Relaxed structures: Pm-3m VTc(110) on F-43m GaP(110)

3 cells of VTc(110) on 2 of GaP(110), with [1-11] along [001]; the film is strained by +4.5% and +4.5% in the plane and −3.4% along its normal. The learned potential PET-MAD placed the film on the substrate, for up to three pairs of terminations. DFT then relaxed up to 6 Å on each side of the interface, with the rest of the substrate held and the rest of the film rigid, and the same atoms of each slab alone.

The interface (20 Ga, 20 P, 18 Tc and 18 V atoms), relaxed in r2SCAN+rVV10:
76
Lattice="0 5.4344 0 -7.6854 0 0 0 0 43.2" pbc="T T F"
P -3.849 1.202 6.832
P -0.006 1.202 6.832
Ga -5.77 2.338 7.432
Ga -1.927 2.338 7.432
Ga -3.843 0.001 8.882
Ga -0.001 0.001 8.882
P -5.766 4.078 8.967
P -1.924 4.078 8.967
P -3.843 1.336 10.859
P -0.001 1.336 10.859
Ga -5.763 2.704 10.896
Ga -1.92 2.704 10.896
Ga -3.843 0 12.795
Ga 0 0 12.795
P -5.764 4.076 12.795
P -1.921 4.076 12.795
P -3.843 1.359 14.716
P 0 1.359 14.716
Ga -5.764 2.717 14.716
Ga -1.921 2.717 14.716
Ga -3.843 0 16.638
Ga 0 0 16.638
P -5.764 4.076 16.638
P -1.921 4.076 16.638
P -3.843 1.359 18.559
P 0 1.359 18.559
Ga -5.764 2.717 18.559
Ga -1.921 2.717 18.559
Ga -3.862 0.014 20.477
P -5.729 4.053 20.496
P -1.936 4.125 20.454
Ga -7.65 5.405 20.463
P -7.671 1.48 22.251
Ga -2 2.694 22.277
P -3.834 1.245 22.47
Ga -5.714 2.786 22.504
Ga -2.858 0.262 24.435
Ga -0.088 0.834 24.426
P -2.253 3.346 24.543
P -5.797 3.904 24.601
Tc -4.013 3.74 26.181
Tc -1.528 1.906 26.265
V -6.636 2.627 26.338
Tc -6.53 5.414 26.33
V -4.155 1.08 26.435
V -1.405 4.646 26.362
Tc -2.764 0.073 28.316
Tc -5.324 1.913 28.345
Tc -0.213 3.683 28.339
V -0.197 0.967 28.412
V -2.74 2.808 28.385
V -5.323 4.58 28.397
Tc -6.593 0.073 30.384
V -4.029 0.973 30.428
Tc -1.486 1.876 30.386
V -6.607 2.787 30.425
Tc -4.033 3.697 30.39
V -1.473 4.597 30.41
Tc -2.757 0.07 32.439
V -0.196 0.977 32.435
Tc -5.319 1.881 32.439
V -2.758 2.788 32.435
Tc -0.195 3.693 32.439
V -5.32 4.6 32.435
Tc -6.599 0.07 34.485
V -4.035 0.976 34.533
Tc -1.475 1.882 34.485
V -6.597 2.788 34.533
Tc -4.037 3.694 34.485
V -1.474 4.599 34.533
Tc -2.753 0.073 36.431
V -0.191 0.975 36.429
Tc -5.315 1.885 36.431
V -2.752 2.787 36.429
Tc -0.191 3.696 36.431
V -5.314 4.598 36.429

The strained slab of Pm-3m VTc(110) alone (18 Tc and 18 V atoms), relaxed in r2SCAN+rVV10:
36
Lattice="0 5.4344 0 -7.6854 0 0 0 0 23.04" pbc="T T F"
Tc -6.593 0.084 6.509
V -4.032 0.988 6.537
Tc -1.469 1.896 6.509
V -6.594 2.801 6.537
Tc -4.031 3.708 6.509
V -1.47 4.611 6.537
Tc -2.751 0.083 8.435
V -0.19 0.99 8.409
Tc -5.312 1.895 8.435
V -2.751 2.801 8.409
Tc -0.189 3.706 8.435
V -5.313 4.613 8.409
Tc -6.594 0.084 10.493
V -4.032 0.989 10.511
Tc -1.471 1.896 10.493
V -6.594 2.8 10.511
Tc -4.033 3.707 10.493
V -1.47 4.612 10.511
Tc -2.752 0.083 12.527
V -0.191 0.99 12.523
Tc -5.313 1.895 12.527
V -2.752 2.802 12.523
Tc -0.19 3.706 12.527
V -5.314 4.613 12.523
Tc -6.593 0.084 14.573
V -4.03 0.99 14.621
Tc -1.47 1.896 14.573
V -6.592 2.801 14.621
Tc -4.032 3.707 14.573
V -1.468 4.613 14.621
Tc -2.747 0.087 16.519
V -0.185 0.989 16.518
Tc -5.309 1.898 16.519
V -2.747 2.8 16.518
Tc -0.186 3.71 16.519
V -5.309 4.612 16.518
